Relaxed structures: R3m MoS2(0001) on Pm-3m SrTiO3(100)

5 cells of MoS2(0001) on 3 of SrTiO3(100), with [10-10] along [011]; the film is strained by +4.2% and +0.3% in the plane and −0.7% along its normal. The learned potential PET-MAD placed the film on the substrate, for up to three pairs of terminations. DFT then relaxed up to 6 Å on each side of the interface, with the rest of the substrate held and the rest of the film rigid, and the same atoms of each slab alone.

The interface (20 Mo, 45 O, 40 S, 15 Sr and 15 Ti atoms), relaxed in r2SCAN+rVV10:
135
Lattice="3.902 3.902 0 -7.804 3.902 0 0 0 56" pbc="T T F"
O -3.856 1.98 7.078
O 0.046 1.98 7.078
O -5.815 3.937 7.072
O -1.913 3.937 7.072
O 1.989 3.937 7.072
O -3.856 5.881 7.078
Ti -2.012 1.905 7.166
Ti 1.89 1.905 7.166
Ti -2.012 5.806 7.166
Sr -3.937 3.886 8.906
Sr -0.035 3.886 8.906
Sr 3.867 3.886 8.906
O -1.932 1.957 9.006
O -5.834 5.859 9.006
O -1.932 5.859 9.006
Ti -1.994 1.948 10.974
Ti 1.908 1.948 10.974
O -3.88 1.952 10.957
O 0.022 1.952 10.957
O -5.825 3.902 10.957
O -1.923 3.902 10.957
O 1.979 3.902 10.957
Ti -1.994 5.85 10.974
O -3.88 5.854 10.957
Sr 0 0 12.896
O -1.951 1.951 12.896
O 1.951 1.951 12.896
Sr -3.902 3.902 12.896
Sr 0 3.902 12.896
O -1.951 5.853 12.896
O -3.902 1.951 14.847
Ti -1.951 1.951 14.847
O 0 1.951 14.847
Ti 1.951 1.951 14.847
O -5.853 3.902 14.847
O -1.951 3.902 14.847
O 1.951 3.902 14.847
O -3.902 5.853 14.847
Ti -1.951 5.853 14.847
Sr 0 0 16.798
O -1.951 1.951 16.798
O 1.951 1.951 16.798
Sr -3.902 3.902 16.798
Sr 0 3.902 16.798
O -1.951 5.853 16.798
O -3.902 1.951 18.749
Ti -1.951 1.951 18.749
O 0 1.951 18.749
Ti 1.951 1.951 18.749
O -5.853 3.902 18.749
O -1.951 3.902 18.749
O 1.951 3.902 18.749
O -3.902 5.853 18.749
Ti -1.951 5.853 18.749
Sr 0.001 0 20.663
O 1.949 1.948 20.682
O -1.947 1.956 20.682
Sr -3.903 3.902 20.663
Sr 0.001 3.903 20.663
O -1.955 5.849 20.682
O -3.902 1.953 22.634
O -5.858 3.903 22.646
O 1.953 3.901 22.635
Ti -1.949 1.953 22.699
O -0.002 1.953 22.658
Ti 1.952 1.952 22.7
O -1.949 3.901 22.662
O -3.902 5.849 22.652
Ti -1.95 5.854 22.701
Sr -3.907 3.894 24.42
Sr 0.015 3.915 24.423
Sr 3.897 3.902 24.421
O -1.977 1.923 24.595
O 1.954 1.961 24.594
O -1.935 5.867 24.594
S -4.025 2.075 27.468
S -0.895 2.854 27.474
S 2.227 3.629 27.47
S -6.359 4.402 27.471
S -3.247 5.193 27.472
Mo -0.368 1.038 29.004
Mo -2.712 3.38 29.003
Mo 0.414 4.164 29.005
Mo -5.056 5.717 29.003
Mo -1.934 6.496 29.004
S -4.02 2.071 30.534
S -0.897 2.853 30.533
S 2.224 3.631 30.534
S -6.363 4.408 30.535
S -3.243 5.189 30.535
S -2.244 1.507 33.582
S 0.878 2.287 33.582
S -4.585 3.848 33.582
S -1.463 4.628 33.582
S -3.805 6.97 33.582
Mo -4.056 2.036 35.119
Mo -0.934 2.816 35.119
Mo 2.187 3.597 35.119
Mo -6.397 4.377 35.119
Mo -3.276 5.157 35.119
S -2.242 1.508 36.654
S 0.88 2.288 36.654
S -4.583 3.849 36.654
S -1.461 4.629 36.654
S -3.803 6.97 36.654
S -0.423 0.987 39.742
S -2.764 3.328 39.742
S 0.358 4.108 39.742
S -5.105 5.669 39.742
S -1.984 6.449 39.742
Mo -2.235 1.516 41.278
Mo 0.886 2.296 41.278
Mo -4.576 3.857 41.278
Mo -1.455 4.637 41.278
Mo -3.796 6.978 41.278
S -0.421 0.987 42.814
S -2.762 3.329 42.814
S 0.36 4.109 42.814
S -5.103 5.67 42.814
S -1.982 6.45 42.814
S -0.972 2.782 45.842
S 2.15 3.562 45.842
S -6.435 4.342 45.842
S -3.313 5.123 45.842
S -0.192 5.903 45.842
Mo -0.444 0.968 47.377
Mo -2.785 3.309 47.377
Mo 0.337 4.089 47.377
Mo -5.126 5.65 47.377
Mo -2.004 6.431 47.377
S -0.971 2.781 48.913
S 2.151 3.561 48.913
S -6.434 4.341 48.913
S -3.312 5.122 48.913
S -0.191 5.902 48.913

The strained slab of R3m MoS2(0001) alone (20 Mo and 40 S atoms), relaxed in r2SCAN+rVV10:
60
Lattice="3.902 3.902 0 -7.804 3.902 0 0 0 34.56" pbc="T T F"
S -4.017 2.079 6.56
S -0.895 2.859 6.56
S 2.226 3.64 6.56
S -6.358 4.42 6.559
S -3.237 5.2 6.56
Mo -0.367 1.047 8.091
Mo -2.708 3.388 8.091
Mo 0.413 4.168 8.091
Mo -5.049 5.729 8.091
Mo -1.928 6.509 8.091
S -4.017 2.079 9.621
S -0.895 2.859 9.621
S 2.227 3.64 9.621
S -6.358 4.42 9.621
S -3.236 5.201 9.621
S -2.22 1.534 12.669
S 0.902 2.314 12.669
S -4.561 3.875 12.669
S -1.44 4.655 12.669
S -3.781 6.997 12.669
Mo -4.032 2.063 14.206
Mo -0.911 2.843 14.206
Mo 2.211 3.624 14.206
Mo -6.373 4.404 14.206
Mo -3.252 5.185 14.206
S -2.218 1.535 15.741
S 0.903 2.315 15.741
S -4.559 3.876 15.741
S -1.438 4.656 15.741
S -3.779 6.997 15.741
S -0.399 1.014 18.828
S -2.74 3.355 18.828
S 0.381 4.135 18.828
S -5.082 5.696 18.828
S -1.96 6.476 18.828
Mo -2.211 1.543 20.365
Mo 0.91 2.323 20.365
Mo -4.553 3.884 20.365
Mo -1.431 4.664 20.365
Mo -3.772 7.005 20.365
S -0.397 1.014 21.9
S -2.738 3.356 21.9
S 0.383 4.136 21.9
S -5.08 5.697 21.9
S -1.958 6.477 21.9
S -0.948 2.809 24.929
S 2.173 3.589 24.929
S -6.411 4.37 24.929
S -3.289 5.15 24.929
S -0.168 5.93 24.929
Mo -0.42 0.995 26.464
Mo -2.761 3.336 26.464
Mo 0.361 4.116 26.464
Mo -5.102 5.677 26.464
Mo -1.981 6.458 26.464
S -0.947 2.808 27.999
S 2.174 3.588 27.999
S -6.41 4.369 27.999
S -3.288 5.149 27.999
S -0.167 5.929 27.999
